Computed properties of Rh3PtGa2 (P-3m1)

This crystal was modelled from Rh3NiGa2 (P-3m1; itself a constructed crystal) by replacing Ni by Pt.

Method
The geometry is from r2SCAN (our DFT code, 500 eV cutoff) under symmetry constraints. Values from the hybrid HSE06 (our DFT code), PBEsol (our DFT code) and the machine-learned potential PET-OMat-S follow a separate relaxation.

Computing times, on virtual CPUs of a shared AMD EPYC server
Method | k-points | One run
r2SCAN (our DFT code) | 10×10×7 | 44 s on 1 CPU
r2SCAN (VASP) | 10×10×7 | not given
PBEsol (our DFT code) | 10×10×7 | 27 s on 1 CPU
MN15-L (VASP) | 10×10×7 | not given
r2SCAN (our DFT code, second run) | 10×10×7 | 22 s on 1 CPU
HSE06 (our DFT code) | 8×8×6 | 37 s on 4 CPUs
PET-OMat-S | n/a | 1.2 s on 1 CPU
PBEsol+DMFT (w2dynamics) | 12×12×8 | not given
One run is the wall time to compute the 6-atom cell from scratch, at fixed geometry with those k-points, plus any analysis of its bands, orbitals and charges, which differs between methods. DMFT's k-points and times are for primitive cells, which can have fewer atoms, and one run covers its bands and all the iterations of its loop.

A machine-learned potential finds that this structure, once disturbed, distorts and gains at least 50 meV per atom. HSE06 tends to make a metal's bands too wide and its moments too large, so a GGA is often nearer to measurement. The density of states is a broadened average over interpolated bands, and can be 20% or more from the value at the Fermi level itself.

Structure
data_Rh3PtGa2
_symmetry_space_group_name_H-M 'P-3m1'
_symmetry_Int_Tables_number 164
_cell_length_a 4.28
_cell_length_b 4.28
_cell_length_c 5.313
_cell_angle_alpha 90
_cell_angle_beta 90
_cell_angle_gamma 120
loop_
_atom_site_label
_atom_site_fract_x
_atom_site_fract_y
_atom_site_fract_z
Pt1 0 0 0
Ga1 0.6667 0.3333 0.2962
Rh1 0 0 0.5
Rh2 0.3333 0.6667 0.2133

Properties
Property | r2SCAN | HSE06 | PBEsol | PET-OMat-S
Formation energy (eV/atom) | −0.483 | −0.636 | −0.463 | −0.432
Volume per atom (Å³) | 14.05 | 13.95 | 13.88 | 14.51
Bulk modulus (GPa) | n/a | n/a | 231 | 193
Density of states at E_F (states/eV per atom) | 0.53 | 0.37 | 0.55 | n/a
Shear modulus (GPa) | n/a | n/a | 47 | 37
Debye temperature from elasticity (K) | n/a | n/a | 268 | 239
Highest phonon at Γ (cm⁻¹) | 225 | 232 | 231 | 213

It has no band gap in r2SCAN, and the states at the Fermi level are mainly Rh d. It has none in HSE06 either. Dynamical mean-field theory (PBEsol+DMFT in w2dynamics; U = 4.5 eV and J = 0.67 eV on Rh d) describes the paramagnet at 600 K. Such results depend on U and J. The paramagnet is a Fermi liquid. It has a mass enhancement of 1.1 and no large unscreened d moment.

Stability
At 0 K, r2SCAN finds no imaginary vibration at the zone centre, though PET-OMat-S finds it unstable, with imaginary vibration in a supercell of 48 atoms (down to 64i cm⁻¹).